Relaxed structures from a DFT study of these cases:
- Mo(C6H6)2 adsorbed on a full inhibitor layer of acetic acid (bound by AcOH + NH2* → C2H3O2* + NH3; 4.3 per nm²) on amorphous Si3N4 with 4.3 NH2 and 4.3 NH per nm²
- the reaction [C2H3O2]* + Mo(C6H6)2 → [C2H3O2]Mo(C6H6)* + C6H6 at a full inhibitor layer of acetic acid (bound by AcOH + NH2* → C2H3O2* + NH3; 4.3 per nm²) on amorphous Si3N4 with 4.3 NH2 and 4.3 NH per nm²
- the reaction Mo(C6H6)2 → Mo(C6H6)* + C6H6 at a full inhibitor layer of acetic acid (bound by AcOH + NH2* → C2H3O2* + NH3; 4.3 per nm²) on amorphous Si3N4 with 4.3 NH2 and 4.3 NH per nm²
- Mo(C6H6)2 adsorbed on a full inhibitor layer of acetic acid (bound by AcOH + NH2* → C2H3O2* + NH3; 4.3 per nm²), less one molecule per cell, on amorphous Si3N4 with 4.3 NH2 and 4.3 NH per nm²
- the reaction [C2H3O2]* + Mo(C6H6)2 → [C2H3O2]Mo(C6H6)* + C6H6 at a full inhibitor layer of acetic acid (bound by AcOH + NH2* → C2H3O2* + NH3; 4.3 per nm²), less one molecule per cell, on amorphous Si3N4 with 4.3 NH2 and 4.3 NH per nm²
- the reaction Mo(C6H6)2 → Mo(C6H6)* + C6H6 at a full inhibitor layer of acetic acid (bound by AcOH + NH2* → C2H3O2* + NH3; 4.3 per nm²), less one molecule per cell, on amorphous Si3N4 with 4.3 NH2 and 4.3 NH per nm²

They can include metastable forms and reference structures, such as a clean host or a free molecule. Learned potentials proposed many of the starting structures, and made any amorphous part.

A slab (C20H44MoN42O8Si31), relaxed in r2SCAN+rVV10 with the first 39 atoms held:
146
Lattice="10.7284 0 0 0.5929 10.8538 0 0 0 27.5" pbc="T T F"
H 2.188 4.547 6
H 5.754 2.33 6.18
H 10.494 4.261 6.169
H 3.997 7.335 6.398
H 6.981 8.052 6.417
H 3.483 2.948 6.589
H 6.258 10.457 6.727
H 5.228 4.859 6.786
Si 1.007 4.577 6.898
H 1.956 8.568 7.009
H 10.335 1.802 7.178
N 3.734 6.919 7.282
Si 5.192 1.868 7.478
N 3.711 2.662 7.536
N 8.811 6.255 7.483
H 2.967 10.382 7.474
N 5.474 0.144 7.553
H 8.732 0.884 7.605
H 11.187 8.916 7.608
N 0.959 6.191 7.706
Si 7.428 7.49 7.714
N 8.138 0.096 7.828
Si 4.791 5.75 7.882
Si 2.231 7.385 7.867
N 10.335 8.554 8.019
N 1.193 3.546 8.275
Si 10.277 6.88 8.401
N 3.258 10.443 8.433
Si 10.619 2.415 8.501
N 6.178 6.616 8.522
Si 6.697 0.455 8.707
N 6.376 2.136 8.839
Si 2.889 3.427 8.774
Si 9.291 9.658 8.783
Si 8.696 4.95 8.914
N 7.897 8.588 8.904
N 9.094 3.269 8.985
N 3.942 4.813 9.137
N 2.371 7.853 9.543
Si 2.255 0.794 9.614
N 0.534 1.141 9.569
Si 3.481 9.261 9.635
Si 7.492 3.033 9.84
N 9.803 5.957 9.786
N 7.271 4.741 9.884
N 3.077 2.263 9.988
N 4.977 8.641 10.029
Si 6.637 8.916 10.035
Si 6.422 6.199 10.213
N 7.106 10.527 10.341
N 9.642 10.513 10.322
Si 3.934 5.094 10.827
N 3.406 10.558 10.808
Si 10.517 0.27 10.908
Si 1.961 7.073 11.105
N 7.049 7.585 11.079
N 5.01 6.293 11.237
N 2.303 5.344 11.271
N 7.758 2.472 11.471
Si 10.033 5.748 11.451
Si 8.422 10.314 11.516
Si 3.667 2.456 11.599
N 4.661 3.798 11.633
Si 4.699 7.941 11.641
N 0.952 9.685 11.624
N 11.104 7.061 11.744
N 10.527 4.11 11.818
N 4.745 1.257 12.146
N 3.029 7.995 12.151
N 10.477 1.367 12.284
Si 9.412 2.785 12.318
Si 1.448 4.234 12.316
Si 4.375 10.709 12.25
Si 10.631 8.568 12.44
N 8.947 8.844 12.389
Si 6.434 1.719 12.488
N 8.714 5.998 12.504
Si 7.928 7.476 12.508
N 2.226 2.701 12.553
H 4.879 4.109 12.577
N 5.27 9.284 12.606
Si 2.132 9.365 12.847
N 7.375 0.369 12.884
Si 1.28 1.397 13.194
H 8.627 5.321 13.262
N 2.937 10.84 13.308
H 5.586 9.17 13.559
O 1.338 4.962 13.848
H 7.878 10.717 13.753
O 6.24 2.692 13.855
N 9.007 3.3 13.9
O 6.919 7.499 13.854
N 0.856 8.808 13.884
O 3.551 5.122 14.167
H 8.347 2.775 14.452
H 9.811 3.541 14.467
C 2.414 5.323 14.549
H 0.928 8.133 14.631
O 0.847 1.777 14.745
O 5.225 1.053 15.026
C 5.627 2.191 14.962
C 7.131 6.951 15.076
H 9.734 0.023 15.193
H 8.472 9.236 15.272
H 5.159 6.234 15.367
O 8.21 6.561 15.445
C 1.683 1.914 15.821
H 4.755 3.932 15.752
C 2.095 6.027 15.831
H 2.594 6.998 15.831
H 3.086 10.827 15.84
C 8.963 0.13 15.946
C 5.863 6.906 15.868
H 5.397 7.894 15.88
C 5.52 3.209 16.047
H 1.024 6.146 15.972
C 8.484 10.055 15.983
O 2.086 2.998 16.152
H 6.464 3.745 16.158
C 1.959 0.633 16.529
H 2.501 5.442 16.656
H 1.01 0.151 16.783
C 9.026 1.169 16.906
H 9.846 1.878 16.887
H 6.061 6.568 16.882
H 5.23 2.728 16.977
H 6.645 9.477 16.993
C 7.468 10.18 16.964
H 10.181 7.174 17.233
H 2.556 0.818 17.418
H 1.435 8.713 17.4
C 6.939 0.369 17.92
C 8.02 1.286 17.899
C 10.256 7.893 18.04
Mo 9.46 10.018 18.018
C 0.635 8.774 18.129
H 8.075 2.078 18.637
H 6.168 0.455 18.677
H 8.348 7.325 18.897
C 9.205 7.984 18.985
C 0.69 9.743 19.164
H 1.531 10.424 19.229
C 9.258 8.955 20.018
C 10.367 9.832 20.108
H 8.443 9.034 20.728
H 10.402 10.579 20.892

A slab (C8H32N42O8Si31), relaxed in r2SCAN+rVV10 with the first 39 atoms held:
121
Lattice="10.7284 0 0 0.5929 10.8538 0 0 0 25" pbc="T T F"
H 2.188 4.547 6
H 5.754 2.33 6.18
H 10.494 4.261 6.169
H 3.997 7.335 6.398
H 6.981 8.052 6.418
H 3.483 2.948 6.589
H 6.258 10.457 6.727
H 5.228 4.859 6.786
Si 1.007 4.577 6.898
H 1.956 8.568 7.009
H 10.335 1.802 7.179
N 3.734 6.919 7.282
Si 5.192 1.868 7.478
N 3.711 2.662 7.536
N 8.811 6.255 7.483
H 2.967 10.382 7.474
N 5.474 0.144 7.553
H 8.732 0.884 7.606
H 11.187 8.916 7.608
N 0.959 6.191 7.706
Si 7.428 7.49 7.714
N 8.138 0.096 7.828
Si 4.791 5.75 7.882
Si 2.231 7.385 7.867
N 10.335 8.554 8.019
N 1.193 3.546 8.275
Si 10.277 6.88 8.401
N 3.258 10.443 8.433
Si 10.619 2.415 8.501
N 6.178 6.616 8.522
Si 6.697 0.455 8.707
N 6.376 2.136 8.839
Si 2.889 3.427 8.774
Si 9.291 9.658 8.783
Si 8.696 4.95 8.914
N 7.897 8.588 8.904
N 9.094 3.269 8.985
N 3.942 4.813 9.137
N 2.371 7.853 9.543
Si 2.258 0.796 9.614
N 0.538 1.139 9.563
Si 3.479 9.262 9.637
Si 7.492 3.033 9.836
N 9.803 5.959 9.785
N 7.27 4.74 9.884
N 3.08 2.265 9.993
N 4.977 8.646 10.031
Si 6.637 8.918 10.036
Si 6.421 6.199 10.213
N 7.107 10.529 10.344
N 9.645 10.515 10.316
Si 3.93 5.092 10.828
N 3.405 10.562 10.81
Si 10.52 0.268 10.902
Si 1.96 7.073 11.107
N 7.043 7.587 11.08
N 5.008 6.292 11.232
N 2.301 5.344 11.276
Si 10.033 5.751 11.449
N 7.76 2.465 11.463
Si 8.429 10.319 11.513
Si 3.662 2.454 11.611
N 4.653 3.798 11.641
Si 4.699 7.94 11.639
N 0.952 9.688 11.632
N 11.103 7.062 11.745
N 10.525 4.111 11.81
N 3.03 7.997 12.147
N 4.741 1.257 12.175
N 10.475 1.371 12.267
Si 9.414 2.784 12.302
Si 1.444 4.233 12.319
Si 4.369 10.706 12.255
Si 10.632 8.568 12.447
N 8.949 8.847 12.378
Si 6.44 1.719 12.486
N 8.709 5.999 12.496
Si 7.93 7.483 12.504
N 2.218 2.698 12.56
H 4.889 4.112 12.58
N 5.269 9.282 12.609
N 7.392 0.377 12.891
Si 2.132 9.36 12.853
Si 1.266 1.391 13.19
H 8.612 5.314 13.244
N 2.935 10.838 13.318
H 5.538 9.15 13.575
H 7.831 10.687 13.728
O 6.242 2.73 13.825
N 9.014 3.302 13.888
O 1.314 4.932 13.861
O 6.923 7.498 13.854
N 0.863 8.792 13.888
O 3.512 5.238 14.202
H 8.378 2.749 14.442
H 9.827 3.543 14.442
C 2.363 5.336 14.584
H 0.941 8.098 14.616
O 0.784 1.718 14.741
C 5.747 2.225 14.983
O 5.527 1.045 15.135
C 7.314 7.183 15.11
O 8.466 6.991 15.41
H 4.787 3.985 15.64
H 5.363 6.491 15.613
C 1.615 1.778 15.822
C 1.976 5.918 15.909
O 2.295 2.745 16.045
C 5.544 3.289 16.009
H 0.919 6.173 15.95
C 6.141 7.127 16.04
H 6.471 3.853 16.137
H 2.6 6.785 16.123
H 5.721 8.131 16.14
H 2.481 10.565 16.073
C 1.537 0.554 16.672
H 2.179 5.159 16.667
H 0.498 0.347 16.933
H 5.22 2.849 16.947
H 6.452 6.767 17.017
H 2.149 0.672 17.562
